Relaxed crystal structures

RbCu2TaS4 (Ama2), relaxed in HSE06:
{"group": "Ama2", "cell": {"a": 7.652, "b": 19.069, "c": 5.59}, "sites": [["Rb", "4b", 0.25, 0.1798, 0], ["Cu", "4a", 0, 0, 0.2698], ["Cu", "4b", 0.25, 0.3976, 0.2506], ["Ta", "4b", 0.25, 0.3924, 0.7506], ["S", "4b", 0.25, 0.2983, 0.5018], ["S", "4b", 0.25, 0.493, 0.5202], ["S", "8c", 0.0079, 0.3956, 0.9902]]}

Ag2ZnGeS4 (Pc), relaxed in HSE06:
{"group": "Pn", "cell": {"a": 8.046, "b": 6.694, "c": 6.497, "beta": 90.18}, "sites": [["Ag", "2a", 0.625, 0.8456, 0], ["Ag", "2a", 0.8755, 0.3269, 0.0082], ["Zn", "2a", 0.3701, 0.3158, -0.0009], ["Ge", "2a", 0.1236, 0.8182, -0.0024], ["S", "2a", 0.1106, 0.8041, 0.34], ["S", "2a", 0.3953, 0.3155, 0.3624], ["S", "2a", 0.6351, 0.8645, 0.3935], ["S", "2a", 0.8519, 0.3439, 0.3979]]}
